Relaxed surfaces of GaAlCu2Te4 (Pmn21)

Miller indices refer to the conventional cell with roughly a = 8.4 Å, b = 7.3 Å, c = 6.9 Å. A slab's termination, or an adsorbate's site, needn't be the most stable one. Unless it was free, the lattice is the bulk crystal's, which may come from another functional.

A (010) slab (4 Al, 8 Cu, 4 Ga and 16 Te atoms), relaxed in r2SCAN+rVV10:
32
Lattice="6.9872 0 0 0 8.4165 0 0 0 26.6258" pbc="T T F"
Te 0.855 2.103 7.015
Te 0.855 6.314 7.015
Cu 3.193 2.115 7.851
Cu 3.193 6.302 7.851
Ga 0.102 0 8.424
Te 4.411 0 8.361
Al 0.124 4.208 8.419
Te 4.439 4.208 8.378
Al 3.54 0 10.838
Te 0.905 0 10.92
Te 0.897 4.208 10.922
Ga 3.536 4.208 10.854
Cu 0.008 2.103 12.044
Cu 0.008 6.313 12.044
Te 4.442 2.1 12.177
Te 4.442 6.317 12.177
Te 0.948 2.109 14.449
Te 0.948 6.308 14.449
Cu 3.502 2.105 14.582
Cu 3.502 6.311 14.582
Te 4.391 0 15.704
Te 4.398 4.208 15.706
Ga 0.042 0 15.772
Al 0.046 4.208 15.787
Te 0.946 0 18.247
Al 3.617 0 18.207
Ga 3.596 4.208 18.202
Te 0.918 4.208 18.265
Cu 6.686 2.093 18.775
Cu 6.686 6.323 18.775
Te 4.349 2.105 19.611
Te 4.349 6.311 19.611

A (110) slab (4 Al, 8 Cu, 4 Ga and 16 Te atoms), relaxed in r2SCAN+rVV10:
32
Lattice="6.9872 0 0 0 11.1635 0 0 0 24.4957" pbc="T T F"
Te 4.437 10.447 7.173
Te 0.925 7.87 7.655
Cu 3.292 8.494 8.222
Ga 6.781 10.126 8.165
Te 4.245 3.371 8.312
Te 1.004 1.078 8.888
Al 3.678 0.985 9.036
Cu 6.545 3.121 9.148
Te 4.422 7.056 9.94
Al 0.078 7.157 10.045
Te 0.985 4.726 10.442
Cu 3.564 4.662 10.397
Cu 0.028 0.028 11.046
Te 4.464 0.134 11.426
Ga 3.559 8.812 11.687
Te 0.913 8.9 11.808
Te 4.406 3.909 12.687
Ga 0.065 3.997 12.809
Te 0.97 1.512 13.07
Cu 3.521 1.617 13.45
Cu 0.07 8.147 14.099
Te 4.479 8.083 14.053
Al 3.572 5.652 14.451
Te 0.928 5.753 14.556
Cu 3.052 9.688 15.348
Al 0.184 0.661 15.459
Te 4.498 0.568 15.608
Te 0.751 9.438 16.184
Ga 3.288 2.682 16.331
Cu 6.786 4.315 16.273
Te 4.419 4.939 16.841
Te 0.943 2.362 17.323
